Relaxed structures from a DFT study of Re at the coincidence interface of Mo(110) with TiN(001)

They can include metastable forms and reference structures, such as a clean host or a free molecule. Learned potentials proposed many of the starting structures, and made any amorphous part.

A periodic cell (Mo69N40ReTi40), relaxed in r2SCAN with the first 32 atoms held:
150
Lattice="8.1857 0 0 1.819 10.29 0 0 0 22.2019" pbc="T T T"
N 4.09 0.006 18.455
N 6.087 2.063 18.514
N 3.911 8.24 18.514
N 8.182 0.006 18.633
Ti 6.169 0.065 18.627
Ti 4.034 2.012 18.583
Ti 6.021 4.099 18.626
Ti 3.978 6.204 18.626
Ti 5.964 8.291 18.583
Ti 3.829 10.238 18.627
N 2.019 2.012 18.674
Ti 8.172 2.114 18.725
N 4.009 4.093 18.707
N 8.087 4.115 18.713
Ti 1.993 4.153 18.685
N 1.911 6.188 18.713
N 5.989 6.21 18.707
Ti 8.005 6.15 18.685
Ti 1.826 8.189 18.725
N 7.979 8.291 18.674
Mo 4.085 3.926 20.912
Mo 5.914 6.377 20.912
Mo 2.296 1.406 21.02
Mo 7.702 8.897 21.02
Mo 7.676 1.219 21.227
Mo 5.025 1.287 21.184
Mo 6.89 3.856 21.203
Mo 3.109 6.447 21.203
Mo 4.973 9.016 21.184
Mo 2.322 9.084 21.227
Mo 1.296 3.853 21.275
Mo 8.702 6.45 21.275
Mo 4.09 0.006 1.073
Mo 3.177 2.604 1.117
Mo 5.88 2.581 1.105
Mo 4.999 5.15 1.1
Mo 4.117 7.723 1.103
Mo 6.821 7.697 1.116
Mo 1.369 0.048 1.164
Mo 0.457 2.555 1.179
Mo 2.301 5.146 1.155
Mo 7.694 5.159 1.156
Mo 9.54 7.75 1.177
Mo 8.628 10.257 1.164
Mo 2.286 1.288 3.361
Mo 4.993 1.296 3.365
Mo 7.714 1.294 3.38
Mo 1.356 3.859 3.369
Mo 4.095 3.865 3.364
Mo 6.805 3.868 3.369
Mo 3.187 6.437 3.366
Mo 5.898 6.443 3.365
Mo 8.636 6.442 3.374
Mo 2.281 9.009 3.38
Mo 5.006 9.011 3.359
Mo 7.712 9.016 3.365
Mo 1.367 0.011 5.597
Mo 4.087 0.003 5.584
Mo 6.809 0.004 5.6
Mo 0.458 2.578 5.58
Mo 3.185 2.585 5.609
Mo 5.899 2.582 5.589
Mo 2.273 5.156 5.582
Mo 4.992 5.155 5.611
Mo 7.718 5.154 5.586
Mo 4.09 7.722 5.592
Mo 6.809 7.717 5.612
Mo 9.538 7.729 5.582
Mo 2.291 1.299 7.798
Mo 7.734 1.28 7.809
Mo 1.346 3.847 7.803
Mo 4.088 3.9 7.836
Mo 6.891 3.882 7.784
Re 3.104 6.434 7.764
Mo 5.887 6.411 7.837
Mo 8.661 6.476 7.814
Mo 2.265 9.036 7.81
Mo 7.704 9.007 7.802
Mo 5.03 1.333 7.862
Mo 4.948 8.948 7.853
Mo 6.406 0.152 9.96
Mo 3.737 2.032 10.035
Mo 8.37 2.446 9.997
Mo 1.684 7.828 9.99
Mo 6.27 8.263 10.026
Mo 3.603 10.163 9.964
Mo 5.726 4.031 10.078
Mo 2.221 4.505 10.085
Mo 7.798 5.788 10.083
Mo 4.243 6.266 10.063
Ti 4.095 0.003 12.048
Ti 0.001 0.004 12.092
Ti 2 2.081 12.123
Ti 6.093 2.056 12.12
Ti 3.915 8.241 12.113
Ti 8.008 8.217 12.114
N 2.033 0 12.167
N 6.155 0.007 12.165
N 4.032 2.048 12.204
N 8.152 2.074 12.186
Ti 3.998 4.133 12.203
N 6.04 4.097 12.25
Ti 8.101 4.113 12.187
Ti 1.903 6.185 12.191
N 3.97 6.201 12.248
Ti 6.013 6.169 12.212
N 1.855 8.226 12.181
N 5.975 8.249 12.198
N 1.964 4.138 12.263
N 8.045 6.16 12.261
N 4.093 0.005 14.24
Ti 2.04 -0.001 14.272
Ti 6.146 0.009 14.272
N 8.185 0.004 14.277
Ti 4.042 2.047 14.294
N 1.998 2.062 14.311
N 6.095 2.058 14.279
Ti 8.145 2.062 14.295
Ti 6.04 4.107 14.341
N 8.094 4.12 14.349
N 1.91 6.179 14.35
Ti 3.962 6.193 14.341
Ti 1.859 8.238 14.294
N 3.91 8.241 14.278
N 8.005 8.237 14.307
Ti 5.962 8.252 14.292
Ti 1.962 4.126 14.357
N 4 4.12 14.353
N 6.004 6.18 14.352
Ti 8.042 6.174 14.356
N 2.041 0.007 16.442
Ti 4.09 0.006 16.438
N 6.141 0.005 16.442
N 4.044 2.06 16.449
N 5.957 8.241 16.448
Ti 8.184 0.005 16.482
Ti 1.988 2.054 16.507
Ti 6.103 2.053 16.456
N 8.142 2.058 16.481
N 1.951 4.119 16.527
Ti 3.994 4.115 16.53
N 6.05 4.122 16.495
Ti 8.101 4.11 16.509
Ti 1.9 6.191 16.508
N 3.952 6.18 16.495
Ti 6.008 6.187 16.526
N 8.05 6.183 16.527
N 1.859 8.243 16.481
Ti 3.897 8.249 16.456
Ti 8.013 8.248 16.507

A periodic cell (Mo69N40ReTi40), relaxed in r2SCAN with the first 32 atoms held:
150
Lattice="8.1857 0 0 1.819 10.29 0 0 0 22.2019" pbc="T T T"
N 4.09 0.006 18.455
N 6.087 2.063 18.514
N 3.911 8.24 18.514
N 8.182 0.006 18.633
Ti 6.169 0.065 18.627
Ti 4.034 2.012 18.583
Ti 6.021 4.099 18.626
Ti 3.978 6.204 18.626
Ti 5.964 8.291 18.583
Ti 3.829 10.238 18.627
N 2.019 2.012 18.674
Ti 8.172 2.114 18.725
N 4.009 4.093 18.707
N 8.087 4.115 18.713
Ti 1.993 4.153 18.685
N 1.911 6.188 18.713
N 5.989 6.21 18.707
Ti 8.005 6.15 18.685
Ti 1.826 8.189 18.725
N 7.979 8.291 18.674
Mo 4.085 3.926 20.912
Mo 5.914 6.377 20.912
Mo 2.296 1.406 21.02
Mo 7.702 8.897 21.02
Mo 7.676 1.219 21.227
Mo 5.025 1.287 21.184
Mo 6.89 3.856 21.203
Mo 3.109 6.447 21.203
Mo 4.973 9.016 21.184
Mo 2.322 9.084 21.227
Mo 1.296 3.853 21.275
Mo 8.702 6.45 21.275
Mo 4.089 0.011 1.07
Mo 3.177 2.609 1.117
Mo 5.88 2.585 1.102
Mo 4.998 5.156 1.098
Mo 4.116 7.728 1.105
Mo 6.82 7.701 1.116
Mo 1.368 0.051 1.164
Mo 0.459 2.558 1.176
Mo 2.303 5.15 1.157
Mo 7.695 5.163 1.157
Mo 9.54 7.754 1.178
Mo 8.627 10.26 1.164
Mo 2.288 1.293 3.363
Mo 4.993 1.303 3.364
Mo 7.716 1.302 3.381
Mo 1.361 3.869 3.373
Mo 4.098 3.872 3.364
Mo 6.812 3.878 3.36
Mo 3.186 6.444 3.368
Mo 5.899 6.449 3.362
Mo 8.636 6.451 3.374
Mo 2.28 9.017 3.379
Mo 5 9.012 3.36
Mo 7.709 9.025 3.364
Mo 1.369 0.022 5.605
Mo 4.094 0.02 5.589
Mo 6.813 0.012 5.593
Mo 0.461 2.583 5.582
Mo 3.183 2.599 5.606
Mo 5.901 2.589 5.583
Mo 2.276 5.164 5.586
Mo 4.997 5.163 5.606
Mo 7.718 5.157 5.584
Mo 4.095 7.739 5.587
Mo 6.809 7.728 5.611
Mo 9.533 7.74 5.585
Mo 2.308 1.307 7.806
Re 5.035 1.348 7.792
Mo 7.718 1.286 7.813
Mo 1.335 3.844 7.806
Mo 4.093 3.892 7.837
Mo 6.88 3.879 7.781
Mo 3.106 6.446 7.783
Mo 5.899 6.42 7.833
Mo 8.647 6.478 7.816
Mo 7.702 9.03 7.805
Mo 2.267 9.052 7.811
Mo 4.974 8.99 7.866
Mo 6.324 0.208 9.947
Mo 3.802 2.002 10.018
Mo 8.374 2.436 10.001
Mo 1.639 7.857 9.991
Mo 6.274 8.242 10.032
Mo 3.594 10.163 9.966
Mo 5.733 4.008 10.079
Mo 2.219 4.491 10.088
Mo 7.809 5.764 10.088
Mo 4.267 6.255 10.078
Ti 5.913 10.288 12.048
Ti 8.18 0.004 12.09
Ti 2 2.075 12.13
Ti 6.091 2.053 12.127
Ti 3.909 8.24 12.116
Ti 8.005 8.217 12.115
N 6.152 0.004 12.165
N 4.029 2.045 12.202
N 8.15 2.07 12.186
Ti 3.996 4.123 12.203
Ti 8.103 4.107 12.194
Ti 1.902 6.182 12.183
N 3.965 6.198 12.249
Ti 6.008 6.16 12.203
N 1.852 8.223 12.182
N 5.972 8.244 12.2
N 3.849 10.286 12.165
N 1.965 4.133 12.264
N 6.04 4.092 12.254
N 8.041 6.155 12.261
N 4.091 0.002 14.241
Ti 6.144 0.006 14.277
N 8.184 0.002 14.276
Ti 4.039 2.044 14.296
N 1.997 2.059 14.311
N 6.094 2.055 14.283
Ti 8.145 2.059 14.297
Ti 6.039 4.105 14.344
N 1.909 6.177 14.349
Ti 3.96 6.19 14.339
Ti 1.856 8.236 14.291
N 3.908 8.238 14.278
Ti 5.961 8.248 14.292
N 8.003 8.234 14.309
Ti 3.857 10.286 14.273
Ti 1.961 4.123 14.356
N 4 4.117 14.353
N 8.093 4.118 14.352
N 6.001 6.177 14.352
Ti 8.041 6.172 14.355
N 2.04 0.005 16.443
Ti 4.09 0.004 16.438
N 6.14 0.004 16.443
N 4.043 2.059 16.449
N 5.956 8.239 16.448
Ti 8.183 0.004 16.482
Ti 1.988 2.053 16.506
Ti 6.102 2.052 16.455
N 8.141 2.057 16.482
N 1.95 4.118 16.528
Ti 3.993 4.115 16.53
N 6.049 4.121 16.496
Ti 8.1 4.109 16.508
Ti 1.899 6.19 16.509
N 3.95 6.179 16.494
Ti 6.007 6.186 16.529
N 8.049 6.182 16.527
N 1.858 8.242 16.48
Ti 3.897 8.247 16.455
Ti 8.012 8.246 16.508

A periodic cell (Mo69N40ReTi40), relaxed in r2SCAN with the first 32 atoms held:
150
Lattice="8.1857 0 0 1.819 10.29 0 0 0 22.2019" pbc="T T T"
N 4.09 0.006 18.455
N 6.087 2.063 18.514
N 3.911 8.24 18.514
N 8.182 0.006 18.633
Ti 6.169 0.065 18.627
Ti 4.034 2.012 18.583
Ti 6.021 4.099 18.626
Ti 3.978 6.204 18.626
Ti 5.964 8.291 18.583
Ti 3.829 10.238 18.627
N 2.019 2.012 18.674
Ti 8.172 2.114 18.725
N 4.009 4.093 18.707
N 8.087 4.115 18.713
Ti 1.993 4.153 18.685
N 1.911 6.188 18.713
N 5.989 6.21 18.707
Ti 8.005 6.15 18.685
Ti 1.826 8.189 18.725
N 7.979 8.291 18.674
Mo 4.085 3.926 20.912
Mo 5.914 6.377 20.912
Mo 2.296 1.406 21.02
Mo 7.702 8.897 21.02
Mo 7.676 1.219 21.227
Mo 5.025 1.287 21.184
Mo 6.89 3.856 21.203
Mo 3.109 6.447 21.203
Mo 4.973 9.016 21.184
Mo 2.322 9.084 21.227
Mo 1.296 3.853 21.275
Mo 8.702 6.45 21.275
Mo 4.089 0.008 1.071
Mo 3.176 2.606 1.117
Mo 5.879 2.583 1.103
Mo 4.998 5.152 1.101
Mo 4.115 7.724 1.103
Mo 6.82 7.699 1.117
Mo 1.369 0.049 1.164
Mo 0.458 2.555 1.178
Mo 2.301 5.146 1.156
Mo 7.695 5.16 1.156
Mo 9.54 7.751 1.177
Mo 8.627 10.258 1.163
Mo 2.288 1.289 3.364
Mo 4.993 1.297 3.364
Mo 7.717 1.298 3.377
Mo 1.36 3.864 3.374
Mo 4.095 3.866 3.365
Mo 6.807 3.869 3.365
Mo 3.184 6.44 3.368
Mo 5.897 6.442 3.361
Mo 8.635 6.444 3.373
Mo 2.279 9.011 3.38
Mo 5.003 9.009 3.364
Mo 7.71 9.019 3.361
Mo 1.369 0.011 5.598
Mo 4.097 0.004 5.589
Mo 6.81 0.009 5.594
Mo 0.459 2.576 5.582
Mo 3.187 2.587 5.61
Mo 5.902 2.581 5.586
Mo 2.271 5.159 5.588
Mo 4.997 5.156 5.607
Mo 7.72 5.154 5.585
Mo 4.092 7.729 5.587
Mo 6.809 7.718 5.604
Mo 9.531 7.736 5.584
Mo 2.289 1.295 7.799
Mo 7.726 1.262 7.807
Mo 1.34 3.829 7.811
Mo 4.092 3.902 7.836
Mo 6.889 3.88 7.781
Mo 3.105 6.433 7.782
Mo 5.909 6.423 7.831
Mo 8.646 6.487 7.82
Mo 2.26 9.04 7.808
Mo 4.98 8.972 7.85
Re 7.707 9.011 7.791
Mo 5.029 1.334 7.862
Mo 6.391 0.137 9.964
Mo 3.736 2.037 10.032
Mo 8.36 2.433 9.996
Mo 1.622 7.874 9.995
Mo 6.296 8.271 10.02
Mo 3.615 10.135 9.959
Mo 5.728 4.026 10.076
Mo 2.202 4.51 10.089
Mo 7.803 5.774 10.09
Mo 4.273 6.272 10.074
Ti 4.091 0.003 12.044
Ti 0.002 0.004 12.09
Ti 1.998 2.079 12.121
Ti 6.09 2.058 12.125
Ti 3.913 8.242 12.12
Ti 8.006 8.216 12.127
N 2.032 -0.001 12.167
N 6.155 0.009 12.162
N 4.03 2.048 12.202
N 8.15 2.073 12.186
Ti 3.995 4.133 12.205
N 6.038 4.096 12.25
Ti 8.1 4.112 12.191
Ti 1.902 6.188 12.19
N 3.964 6.202 12.249
Ti 6.006 6.169 12.203
N 1.853 8.226 12.185
N 5.975 8.248 12.195
N 1.962 4.138 12.264
N 8.04 6.159 12.264
N 4.092 0.004 14.239
Ti 2.039 -0.001 14.273
Ti 6.144 0.011 14.271
N 8.184 0.004 14.278
Ti 4.04 2.048 14.293
N 1.997 2.062 14.31
N 6.093 2.059 14.28
Ti 8.145 2.061 14.294
Ti 6.04 4.107 14.341
Ti 3.961 6.193 14.343
Ti 1.858 8.238 14.296
N 3.909 8.241 14.279
N 8.004 8.238 14.31
Ti 5.961 8.252 14.292
Ti 1.96 4.126 14.356
N 3.999 4.12 14.353
N 8.092 4.12 14.35
N 1.909 6.179 14.35
N 6.002 6.18 14.353
Ti 8.04 6.174 14.358
N 2.04 0.007 16.442
Ti 4.09 0.006 16.439
N 6.141 0.005 16.441
N 4.043 2.06 16.449
N 5.956 8.241 16.448
Ti 8.184 0.005 16.484
Ti 1.988 2.054 16.508
Ti 6.102 2.053 16.456
N 8.141 2.058 16.48
N 1.95 4.119 16.527
Ti 3.993 4.115 16.529
N 6.049 4.122 16.495
Ti 8.101 4.11 16.509
Ti 1.899 6.191 16.509
N 3.951 6.18 16.495
Ti 6.007 6.186 16.53
N 8.05 6.183 16.527
N 1.858 8.244 16.482
Ti 3.898 8.249 16.456
Ti 8.012 8.248 16.507

A periodic cell (Mo69N40ReTi40), relaxed in r2SCAN with the first 32 atoms held:
150
Lattice="8.1857 0 0 1.819 10.29 0 0 0 22.2019" pbc="T T T"
N 4.09 0.006 18.455
N 6.087 2.063 18.514
N 3.911 8.24 18.514
N 8.182 0.006 18.633
Ti 6.169 0.065 18.627
Ti 4.034 2.012 18.583
Ti 6.021 4.099 18.626
Ti 3.978 6.204 18.626
Ti 5.964 8.291 18.583
Ti 3.829 10.238 18.627
N 2.019 2.012 18.674
Ti 8.172 2.114 18.725
N 4.009 4.093 18.707
N 8.087 4.115 18.713
Ti 1.993 4.153 18.685
N 1.911 6.188 18.713
N 5.989 6.21 18.707
Ti 8.005 6.15 18.685
Ti 1.826 8.189 18.725
N 7.979 8.291 18.674
Mo 4.085 3.926 20.912
Mo 5.914 6.377 20.912
Mo 2.296 1.406 21.02
Mo 7.702 8.897 21.02
Mo 7.676 1.219 21.227
Mo 5.025 1.287 21.184
Mo 6.89 3.856 21.203
Mo 3.109 6.447 21.203
Mo 4.973 9.016 21.184
Mo 2.322 9.084 21.227
Mo 1.296 3.853 21.275
Mo 8.702 6.45 21.275
Mo 4.091 0.006 1.071
Mo 3.178 2.604 1.119
Mo 5.882 2.579 1.103
Mo 5.001 5.149 1.099
Mo 4.119 7.721 1.104
Mo 6.822 7.696 1.117
Mo 1.371 0.046 1.165
Mo 0.459 2.552 1.178
Mo 2.303 5.144 1.155
Mo 7.697 5.157 1.157
Mo 9.543 7.748 1.177
Mo 8.63 10.254 1.164
Mo 2.288 1.284 3.363
Mo 4.996 1.291 3.364
Mo 7.72 1.292 3.38
Mo 1.361 3.859 3.375
Mo 4.098 3.858 3.359
Mo 6.81 3.864 3.368
Mo 3.192 6.431 3.368
Mo 5.904 6.437 3.365
Mo 8.639 6.44 3.375
Mo 2.286 9.004 3.382
Mo 5.008 9.003 3.365
Mo 7.715 9.015 3.358
Mo 1.373 0.003 5.599
Mo 4.093 0.001 5.583
Mo 0.461 2.57 5.583
Mo 3.191 2.582 5.609
Mo 5.907 2.574 5.586
Mo 2.28 5.15 5.587
Mo 5.005 5.147 5.609
Mo 7.723 5.147 5.588
Mo 4.104 7.715 5.591
Mo 6.814 7.711 5.612
Mo 9.541 7.723 5.583
Mo 8.631 10.286 5.6
Mo 2.296 1.292 7.801
Mo 7.734 1.257 7.81
Mo 1.351 3.826 7.812
Mo 4.109 3.895 7.834
Mo 6.895 3.878 7.782
Mo 3.125 6.421 7.78
Re 5.909 6.408 7.823
Mo 8.656 6.463 7.813
Mo 2.267 9.025 7.81
Mo 7.703 8.991 7.803
Mo 5.035 1.334 7.859
Mo 4.962 8.951 7.852
Mo 6.395 0.144 9.962
Mo 3.729 2.05 10.031
Mo 8.353 2.451 9.991
Mo 1.639 7.851 9.996
Mo 6.261 8.26 10.036
Mo 3.615 10.142 9.958
Mo 5.731 4.034 10.076
Mo 2.204 4.531 10.082
Mo 7.756 5.815 10.082
Mo 4.294 6.285 10.066
Ti 4.088 0.011 12.052
Ti 8.182 0.008 12.09
Ti 1.993 2.085 12.117
Ti 6.088 2.062 12.12
Ti 3.908 8.246 12.114
Ti 8.001 8.222 12.12
N 2.028 0.005 12.166
N 6.15 0.013 12.166
N 4.025 2.055 12.201
N 8.146 2.078 12.184
Ti 3.989 4.14 12.199
Ti 8.097 4.119 12.183
Ti 1.898 6.192 12.188
N 3.961 6.207 12.25
Ti 6.002 6.171 12.209
N 1.849 8.23 12.186
N 5.97 8.256 12.201
N 1.957 4.145 12.26
N 6.034 4.1 12.25
N 8.036 6.164 12.263
N 4.089 0.009 14.24
Ti 2.036 0.003 14.273
Ti 6.142 0.013 14.273
N 8.181 0.008 14.277
N 1.994 2.066 14.309
Ti 4.037 2.052 14.293
N 6.091 2.062 14.279
Ti 8.141 2.066 14.294
Ti 6.037 4.11 14.34
N 8.09 4.123 14.348
N 1.906 6.183 14.35
Ti 3.957 6.196 14.344
Ti 1.855 8.241 14.294
N 3.906 8.245 14.279
N 8.001 8.241 14.31
Ti 5.958 8.256 14.292
Ti 1.957 4.129 14.354
N 3.996 4.123 14.351
N 5.999 6.183 14.353
Ti 8.039 6.177 14.359
N 2.039 0.009 16.442
Ti 4.088 0.008 16.438
N 6.139 0.007 16.442
N 4.042 2.062 16.448
N 5.955 8.243 16.448
Ti 8.182 0.008 16.482
Ti 1.986 2.056 16.507
Ti 6.101 2.055 16.456
N 8.14 2.06 16.48
N 1.949 4.12 16.526
Ti 3.992 4.117 16.529
N 6.047 4.123 16.494
Ti 8.099 4.112 16.509
Ti 1.898 6.192 16.508
N 3.949 6.181 16.495
Ti 6.005 6.188 16.528
N 8.048 6.184 16.528
N 1.857 8.245 16.481
Ti 8.011 8.249 16.507
Ti 3.896 8.251 16.456

A periodic cell (Mo69N40ReTi40), relaxed in r2SCAN with the first 32 atoms held:
150
Lattice="8.1857 0 0 1.819 10.29 0 0 0 22.2019" pbc="T T T"
N 4.09 0.006 18.455
N 6.087 2.063 18.514
N 3.911 8.24 18.514
N 8.182 0.006 18.633
Ti 6.169 0.065 18.627
Ti 4.034 2.012 18.583
Ti 6.021 4.099 18.626
Ti 3.978 6.204 18.626
Ti 5.964 8.291 18.583
Ti 3.829 10.238 18.627
N 2.019 2.012 18.674
Ti 8.172 2.114 18.725
N 4.009 4.093 18.707
N 8.087 4.115 18.713
Ti 1.993 4.153 18.685
N 1.911 6.188 18.713
N 5.989 6.21 18.707
Ti 8.005 6.15 18.685
Ti 1.826 8.189 18.725
N 7.979 8.291 18.674
Mo 4.085 3.926 20.912
Mo 5.914 6.377 20.912
Mo 2.296 1.406 21.02
Mo 7.702 8.897 21.02
Mo 7.676 1.219 21.227
Mo 5.025 1.287 21.184
Mo 6.89 3.856 21.203
Mo 3.109 6.447 21.203
Mo 4.973 9.016 21.184
Mo 2.322 9.084 21.227
Mo 1.296 3.853 21.275
Mo 8.702 6.45 21.275
Mo 4.091 0.009 1.071
Mo 3.178 2.606 1.117
Mo 5.881 2.583 1.105
Mo 5 5.152 1.099
Mo 4.119 7.725 1.104
Mo 6.822 7.699 1.117
Mo 1.371 0.049 1.165
Mo 0.459 2.555 1.177
Mo 2.304 5.147 1.155
Mo 7.697 5.16 1.155
Mo 9.543 7.752 1.176
Mo 8.629 10.258 1.163
Mo 2.29 1.29 3.364
Mo 4.995 1.296 3.365
Mo 7.719 1.297 3.378
Mo 1.361 3.864 3.373
Mo 4.097 3.867 3.365
Mo 6.809 3.866 3.362
Mo 3.191 6.438 3.365
Mo 5.905 6.442 3.364
Mo 8.64 6.445 3.369
Mo 2.284 9.014 3.377
Mo 5.009 9.008 3.366
Mo 7.713 9.019 3.36
Mo 1.373 0.011 5.598
Mo 4.096 0.006 5.586
Mo 6.811 0.005 5.6
Mo 0.462 2.576 5.58
Mo 3.188 2.588 5.611
Mo 5.907 2.584 5.587
Mo 2.276 5.158 5.586
Mo 5.001 5.156 5.607
Mo 7.726 5.153 5.582
Mo 4.099 7.723 5.585
Mo 6.823 7.714 5.613
Mo 9.546 7.736 5.566
Mo 2.291 1.292 7.801
Mo 7.734 1.268 7.81
Mo 1.347 3.838 7.81
Mo 4.099 3.897 7.836
Mo 6.902 3.89 7.779
Mo 3.105 6.429 7.779
Mo 5.916 6.415 7.836
Re 8.666 6.466 7.787
Mo 2.26 9.026 7.805
Mo 7.712 8.988 7.805
Mo 5.035 1.349 7.863
Mo 4.961 8.961 7.854
Mo 6.392 0.148 9.961
Mo 3.729 2.04 10.034
Mo 8.359 2.45 9.993
Mo 1.626 7.844 9.992
Mo 6.244 8.293 10.044
Mo 3.603 10.142 9.961
Mo 5.74 4.04 10.078
Mo 2.214 4.508 10.092
Mo 7.788 5.833 10.068
Mo 4.273 6.275 10.071
Ti 4.083 0.011 12.055
Ti 8.181 0.008 12.093
Ti 1.993 2.084 12.119
Ti 6.087 2.06 12.121
Ti 3.905 8.246 12.12
Ti 7.997 8.224 12.119
N 2.025 0.005 12.17
N 6.148 0.013 12.167
N 4.026 2.053 12.204
N 8.145 2.078 12.184
Ti 3.99 4.135 12.203
N 6.034 4.101 12.249
Ti 8.096 4.117 12.19
Ti 1.899 6.191 12.185
Ti 6 6.174 12.206
N 1.846 8.229 12.181
N 5.965 8.255 12.211
N 1.956 4.143 12.265
N 3.959 6.206 12.252
N 8.032 6.163 12.258
N 4.087 0.009 14.243
Ti 2.034 0.003 14.277
Ti 6.14 0.012 14.274
N 8.18 0.007 14.278
N 1.993 2.065 14.311
Ti 4.037 2.051 14.297
N 6.09 2.062 14.279
Ti 8.14 2.066 14.295
Ti 6.036 4.111 14.339
N 8.089 4.123 14.349
N 1.905 6.183 14.349
Ti 3.956 6.196 14.344
Ti 1.853 8.24 14.294
N 3.903 8.244 14.281
N 7.999 8.24 14.309
Ti 5.956 8.255 14.295
Ti 1.957 4.129 14.355
N 3.995 4.123 14.353
N 5.998 6.183 14.353
Ti 8.037 6.177 14.356
N 2.038 0.008 16.444
Ti 4.088 0.008 16.439
N 6.139 0.007 16.443
N 4.042 2.062 16.45
N 5.954 8.242 16.449
Ti 8.181 0.007 16.482
Ti 1.986 2.056 16.508
Ti 6.1 2.055 16.456
N 8.139 2.06 16.481
N 1.948 4.121 16.526
Ti 3.991 4.117 16.53
N 6.047 4.123 16.494
Ti 8.098 4.112 16.507
Ti 1.897 6.192 16.509
N 3.949 6.181 16.496
Ti 6.005 6.188 16.53
N 8.047 6.184 16.527
N 1.856 8.245 16.481
Ti 8.01 8.249 16.508
Ti 3.895 8.251 16.456

A periodic cell (Mo69N40ReTi40), relaxed in r2SCAN with the first 32 atoms held:
150
Lattice="8.1857 0 0 1.819 10.29 0 0 0 22.2019" pbc="T T T"
N 4.09 0.006 18.455
N 6.087 2.063 18.514
N 3.911 8.24 18.514
N 8.182 0.006 18.633
Ti 6.169 0.065 18.627
Ti 4.034 2.012 18.583
Ti 6.021 4.099 18.626
Ti 3.978 6.204 18.626
Ti 5.964 8.291 18.583
Ti 3.829 10.238 18.627
N 2.019 2.012 18.674
Ti 8.172 2.114 18.725
N 4.009 4.093 18.707
N 8.087 4.115 18.713
Ti 1.993 4.153 18.685
N 1.911 6.188 18.713
N 5.989 6.21 18.707
Ti 8.005 6.15 18.685
Ti 1.826 8.189 18.725
N 7.979 8.291 18.674
Mo 4.085 3.926 20.912
Mo 5.914 6.377 20.912
Mo 2.296 1.406 21.02
Mo 7.702 8.897 21.02
Mo 7.676 1.219 21.227
Mo 5.025 1.287 21.184
Mo 6.89 3.856 21.203
Mo 3.109 6.447 21.203
Mo 4.973 9.016 21.184
Mo 2.322 9.084 21.227
Mo 1.296 3.853 21.275
Mo 8.702 6.45 21.275
Mo 4.092 0.009 1.071
Mo 3.179 2.606 1.118
Mo 5.882 2.583 1.104
Mo 5 5.152 1.1
Mo 4.118 7.725 1.103
Mo 6.821 7.699 1.117
Mo 1.371 0.049 1.164
Mo 0.459 2.556 1.177
Mo 2.304 5.147 1.155
Mo 7.696 5.161 1.157
Mo 9.541 7.751 1.177
Mo 8.629 10.258 1.163
Mo 2.291 1.293 3.359
Mo 4.998 1.297 3.365
Mo 7.719 1.298 3.379
Mo 1.362 3.865 3.372
Mo 4.1 3.868 3.365
Mo 6.81 3.87 3.367
Mo 3.189 6.44 3.367
Mo 5.9 6.446 3.366
Mo 8.637 6.444 3.371
Mo 2.284 9.014 3.376
Mo 5.006 9.011 3.364
Mo 7.713 9.02 3.363
Mo 1.373 0.018 5.59
Mo 4.093 0.009 5.585
Mo 6.817 0.005 5.6
Mo 0.463 2.58 5.58
Mo 3.19 2.589 5.608
Mo 5.907 2.583 5.589
Mo 2.278 5.159 5.586
Mo 4.998 5.158 5.609
Mo 7.724 5.158 5.585
Mo 4.089 7.734 5.59
Mo 6.811 7.724 5.61
Mo 9.538 7.734 5.579
Mo 2.286 1.293 7.796
Mo 7.739 1.268 7.81
Mo 1.345 3.838 7.809
Mo 4.095 3.893 7.837
Mo 6.895 3.89 7.782
Mo 3.107 6.445 7.787
Mo 5.904 6.418 7.835
Mo 8.66 6.489 7.812
Re 2.265 9.046 7.796
Mo 7.714 9.015 7.8
Mo 5.033 1.344 7.858
Mo 4.949 8.964 7.852
Mo 6.397 0.157 9.967
Mo 3.729 2.028 10.03
Mo 8.361 2.443 9.994
Mo 1.661 7.874 9.99
Mo 6.266 8.275 10.022
Mo 3.588 10.13 9.959
Mo 5.732 4.022 10.077
Mo 2.204 4.509 10.091
Mo 7.809 5.788 10.088
Mo 4.275 6.254 10.078
Ti 4.09 0.003 12.047
Ti 8.183 0.004 12.091
Ti 1.997 2.078 12.121
Ti 6.089 2.053 12.121
Ti 3.913 8.24 12.115
Ti 8.002 8.217 12.115
N 6.151 0.006 12.168
N 4.028 2.046 12.202
N 8.148 2.072 12.185
Ti 3.995 4.127 12.206
Ti 8.098 4.111 12.191
Ti 1.903 6.184 12.194
Ti 6.007 6.167 12.203
N 1.851 8.222 12.183
N 5.972 8.248 12.2
N 3.848 10.288 12.162
N 1.961 4.137 12.265
N 6.038 4.094 12.251
N 3.965 6.2 12.251
N 8.04 6.159 12.261
N 4.09 0.003 14.24
Ti 6.143 0.008 14.273
N 8.182 0.003 14.277
Ti 4.038 2.046 14.296
N 1.996 2.06 14.311
N 6.092 2.057 14.28
Ti 8.143 2.06 14.297
Ti 6.039 4.106 14.342
Ti 3.96 6.191 14.343
Ti 1.856 8.237 14.294
N 3.907 8.24 14.278
N 8.003 8.236 14.309
Ti 5.96 8.25 14.293
Ti 3.856 10.288 14.271
Ti 1.959 4.124 14.356
N 3.998 4.119 14.353
N 8.091 4.119 14.35
N 1.909 6.178 14.351
N 6.001 6.179 14.352
Ti 8.04 6.175 14.355
N 2.04 0.006 16.441
Ti 4.089 0.005 16.439
N 6.14 0.005 16.442
N 4.043 2.059 16.449
N 5.956 8.24 16.448
Ti 8.183 0.005 16.482
Ti 1.987 2.053 16.508
Ti 6.102 2.052 16.456
N 8.14 2.058 16.482
N 1.95 4.118 16.528
Ti 3.993 4.115 16.529
N 6.048 4.121 16.495
Ti 8.1 4.11 16.508
Ti 1.899 6.19 16.508
N 3.951 6.179 16.495
Ti 6.007 6.186 16.529
N 8.049 6.183 16.526
N 1.858 8.243 16.481
Ti 3.897 8.248 16.456
Ti 8.012 8.247 16.508
